Relaxed surfaces of NiRhBi4 (P2/m)

Miller indices refer to the conventional cell with roughly a = 5.6 Å, b = 3.9 Å, c = 6.7 Å, beta = 90.1°. A slab's termination, or an adsorbate's site, needn't be the most stable one. Unless it was free, the lattice is the bulk crystal's, which may come from another functional.

A (110) slab (20 Bi, 5 Ni and 5 Rh atoms), relaxed in r2SCAN+rVV10:
30
Lattice="6.6904 0 0 0.0082 6.8052 0 0 0 28.5495" pbc="T T F"
Bi 2.24 6.431 7.361
Bi 0.937 3.074 7.469
Ni 0.03 5.368 8.337
Rh 3.226 1.924 8.367
Bi 4.264 4.401 8.513
Bi 5.737 0.912 8.6
Bi 0.948 4.444 10.499
Bi 2.352 0.96 10.6
Ni 6.655 0.041 11.046
Rh 3.376 3.431 10.961
Bi 5.736 2.402 11.794
Bi 4.383 5.821 11.793
Bi 2.393 3.139 13.557
Bi 0.92 6.587 13.582
Ni 6.69 2.181 14.275
Rh 3.349 5.584 14.275
Bi 4.297 1.223 14.993
Bi 5.779 4.581 14.968
Bi 0.954 1.96 16.755
Bi 2.316 5.346 16.757
Ni 0.035 4.322 17.504
Rh 3.314 0.931 17.589
Bi 4.338 3.402 17.95
Bi 5.751 6.723 18.05
Bi 0.953 3.45 19.95
Bi 2.434 6.767 20.037
Rh 3.464 2.438 20.182
Ni 6.668 5.799 20.213
Bi 5.753 1.288 21.081
Bi 4.459 4.736 21.189

A (10-1) slab (16 Bi, 4 Ni and 4 Rh atoms), relaxed in r2SCAN+rVV10:
24
Lattice="3.8526 0 0 0 8.7246 0 0 0 31.1493" pbc="T T F"
Bi 0 5.714 7.573
Bi 1.926 1.868 8.451
Ni 0 0.202 9.133
Rh 1.926 4.494 9.073
Bi 1.926 7.214 9.741
Bi 0 4.141 10.977
Bi 0 1.156 11.53
Bi 1.926 6.864 12.843
Rh 1.926 0.782 13.415
Ni 0 5.147 13.424
Bi 1.926 3.42 14.039
Bi 0 0.469 15.301
Bi 0 6.178 15.848
Bi 1.926 3.228 17.111
Ni 0 1.5 17.725
Rh 1.926 5.865 17.734
Bi 1.926 8.508 18.307
Bi 0 5.491 19.619
Bi 0 2.506 20.173
Bi 1.926 8.159 21.408
Ni 0 6.446 22.017
Rh 1.926 2.154 22.076
Bi 1.926 4.78 22.698
Bi 0 0.934 23.577

A (001) slab (16 Bi, 4 Ni and 4 Rh atoms), relaxed in r2SCAN+rVV10 with the first 12 atoms held:
24
Lattice="6.8052 0 0 2.443 6.3515 0 0 0 26.4134" pbc="T T F"
Bi 3.659 2.513 10.514
Bi 8.284 5.689 10.514
Rh 8.023 3.173 11.504
Rh 5.842 6.349 11.504
Bi 0.957 0.657 12.493
Bi 5.581 3.833 12.493
Bi 4.405 0.688 13.92
Bi 2.224 3.864 13.92
Ni 4.616 3.17 14.849
Ni 9.24 6.346 14.849
Bi 7.008 2.476 15.778
Bi 4.827 5.652 15.778
Bi 4.684 0.888 7.174
Bi 2.511 4.053 7.174
Ni 0.077 0.053 8.292
Ni 4.709 3.234 8.309
Bi 7.191 2.596 8.921
Bi 5.004 5.78 8.921
Bi 3.621 2.487 17.347
Bi 8.539 5.864 17.332
Rh 7.841 3.404 18.077
Rh 5.992 6.096 18.077
Bi 1.345 0.924 19.182
Bi 5.521 3.792 19.327

A (100) slab (24 Bi, 6 Ni and 6 Rh atoms), relaxed in r2SCAN+rVV10:
36
Lattice="7.7052 0 0 3.8526 6.6904 0 0 0 31.2888" pbc="T T F"
Ni 7.705 0.481 7.829
Bi 7.705 3.235 8.241
Bi 3.853 4.652 8.341
Bi 2.275 0.904 8.749
Bi 5.431 0.904 8.749
Rh 2.162 3.321 10.01
Rh 5.543 3.321 10.01
Bi 5.782 5.77 11.194
Bi 9.628 5.77 11.194
Bi 7.705 2.391 11.513
Bi 3.853 2.337 11.829
Ni 7.705 0.006 12.78
Ni 7.705 6.669 12.866
Bi 7.705 4.328 13.922
Bi 3.853 4.363 14.106
Bi 1.889 0.907 14.405
Bi 5.816 0.907 14.405
Rh 5.878 3.333 15.644
Rh 9.533 3.333 15.644
Bi 5.816 5.758 16.883
Bi 9.594 5.758 16.883
Bi 3.853 2.302 17.183
Bi 7.705 2.338 17.367
Ni 3.853 6.687 18.423
Ni 7.705 6.66 18.509
Bi 3.853 4.329 19.46
Bi 7.705 4.275 19.775
Bi 1.923 0.895 20.095
Bi 5.782 0.895 20.095
Rh 2.162 3.345 21.279
Rh 5.543 3.345 21.279
Bi 5.431 5.762 22.54
Bi 9.98 5.762 22.54
Bi 3.853 2.013 22.948
Bi 7.705 3.43 23.048
Ni 7.705 6.185 23.46
